Relaxed structures: F-43m BeSe(110) on P-4m2 HgCdTe2(112) [zincblende (110)]

3 cells of BeSe(110) on 1 of HgCdTe2(112), with [1-1-2] along [1-10]; the film is strained by +3.5% and +3.2% in the plane and −1.2% along its normal. The learned potential PET-MAD placed the film on the substrate, for up to three pairs of terminations. DFT then relaxed up to 6 Å on each side of the interface, with the rest of the substrate held and the rest of the film rigid, and the same atoms of each slab alone.

The interface (30 Be, 10 Cd, 10 Hg, 30 Se and 20 Te atoms), relaxed in r2SCAN+rVV10:
100
Lattice="6.518 0 0 0 9.2441 0 0 0 53.76" pbc="T T F"
Te 4.724 2.278 7.031
Te 4.772 6.883 6.986
Cd 6.079 4.57 7.832
Hg 6.069 9.223 7.805
Hg 3.407 6.884 9.426
Cd 3.315 2.249 9.47
Te 1.703 4.575 9.583
Te 1.679 9.176 9.581
Te 4.888 2.227 11.848
Hg 0 4.543 11.853
Te 4.888 6.859 11.858
Cd 0 9.165 11.853
Hg 3.259 2.245 14.164
Te 1.629 4.561 14.169
Cd 3.259 6.867 14.164
Te 1.629 9.173 14.159
Te 4.888 2.263 16.48
Cd 0 4.569 16.475
Te 4.888 6.875 16.47
Hg 0 9.191 16.475
Cd 3.259 2.272 18.786
Te 1.629 4.578 18.781
Hg 3.259 6.894 18.786
Te 1.629 9.21 18.791
Te 4.888 2.28 21.092
Hg 0 4.596 21.097
Te 4.888 6.912 21.102
Cd 0 9.218 21.097
Hg 3.259 2.298 23.408
Te 1.629 4.614 23.413
Cd 3.259 6.92 23.408
Te 1.629 9.226 23.403
Cd 6.309 4.543 25.494
Te 5.019 7.038 25.618
Te 4.852 2.193 25.76
Hg 0.346 0.199 26.054
Hg 2.908 6.363 27.203
Cd 3.074 2.485 27.944
Te 1.137 4.457 27.912
Te 2.129 9.11 28.176
Se 5.738 0.483 30.454
Se 3.753 3.566 30.516
Se 1.469 6.63 30.637
Be 1.289 8.862 30.562
Be 5.639 2.56 30.994
Be 3.375 5.713 31.027
Se 2.554 0.488 32.267
Be 2.588 2.735 32.314
Se 4.782 6.674 32.349
Be 4.716 8.999 32.278
Se 0.463 3.567 32.354
Be 0.409 5.874 32.373
Se 5.83 0.48 34.127
Se 3.68 3.563 34.125
Be 1.482 8.964 34.112
Be 5.84 2.767 34.157
Be 3.654 5.875 34.156
Se 1.5 6.654 34.174
Se 2.588 0.487 35.933
Be 2.574 2.788 35.934
Se 0.415 3.568 35.933
Be 0.401 5.87 35.934
Se 4.761 6.65 35.933
Be 4.746 8.951 35.934
Se 5.847 0.487 37.734
Be 5.833 2.788 37.735
Se 3.674 3.568 37.734
Be 3.66 5.87 37.735
Se 1.502 6.65 37.734
Be 1.488 8.951 37.735
Se 2.588 0.487 39.535
Be 2.574 2.788 39.536
Se 0.415 3.568 39.535
Be 0.401 5.87 39.536
Se 4.761 6.65 39.535
Be 4.746 8.951 39.536
Se 5.847 0.487 41.336
Be 5.833 2.788 41.337
Se 3.674 3.568 41.336
Be 3.66 5.87 41.337
Se 1.502 6.65 41.336
Be 1.488 8.951 41.337
Se 2.581 0.483 43.13
Be 2.571 2.785 43.116
Se 0.408 3.564 43.13
Be 0.399 5.867 43.116
Se 4.753 6.645 43.13
Be 4.744 8.948 43.116
Se 5.854 0.49 44.933
Se 3.681 3.572 44.933
Se 1.508 6.653 44.933
Be 5.837 2.788 44.972
Be 3.664 5.87 44.972
Be 1.491 8.951 44.972
Be 2.266 2.568 46.261
Be 0.094 5.649 46.261
Be 4.439 8.73 46.261
Se 2.545 0.456 46.785
Se 0.373 3.538 46.785
Se 4.718 6.619 46.785

The strained slab of F-43m BeSe(110) alone (30 Be and 30 Se atoms), relaxed in r2SCAN+rVV10:
60
Lattice="6.518 0 0 0 9.2441 0 0 0 30.24" pbc="T T F"
Se 5.804 0.455 6.969
Se 3.633 3.537 6.969
Se 1.46 6.618 6.971
Be 5.526 2.566 7.491
Be 3.354 5.649 7.491
Be 1.182 8.73 7.491
Se 2.594 0.489 8.823
Be 2.578 2.788 8.784
Se 0.421 3.571 8.822
Be 0.404 5.87 8.785
Se 4.766 6.652 8.823
Be 4.749 8.951 8.783
Se 5.84 0.481 10.625
Be 5.83 2.785 10.641
Se 3.668 3.562 10.625
Be 3.658 5.865 10.642
Se 1.496 6.645 10.626
Be 1.485 8.948 10.641
Se 2.59 0.488 12.42
Be 2.575 2.79 12.421
Se 0.417 3.57 12.42
Be 0.403 5.871 12.421
Se 4.762 6.651 12.42
Be 4.748 8.953 12.421
Se 5.848 0.488 14.221
Be 5.835 2.79 14.222
Se 3.676 3.57 14.221
Be 3.662 5.871 14.222
Se 1.503 6.651 14.221
Be 1.489 8.953 14.222
Se 2.59 0.488 16.022
Be 2.575 2.79 16.023
Se 0.417 3.57 16.022
Be 0.403 5.871 16.023
Se 4.762 6.651 16.022
Be 4.748 8.953 16.023
Se 5.848 0.488 17.823
Be 5.835 2.79 17.824
Se 3.676 3.57 17.823
Be 3.662 5.871 17.824
Se 1.503 6.651 17.823
Be 1.489 8.953 17.824
Se 2.582 0.484 19.617
Be 2.573 2.787 19.603
Se 0.41 3.566 19.617
Be 0.4 5.868 19.603
Se 4.755 6.647 19.617
Be 4.745 8.949 19.603
Se 5.855 0.492 21.419
Se 3.682 3.573 21.419
Se 1.51 6.655 21.419
Be 5.838 2.79 21.459
Be 3.665 5.871 21.459
Be 1.493 8.953 21.459
Be 2.268 2.569 22.748
Be 0.095 5.65 22.748
Be 4.441 8.732 22.748
Se 2.547 0.458 23.271
Se 0.374 3.539 23.271
Se 4.72 6.62 23.271
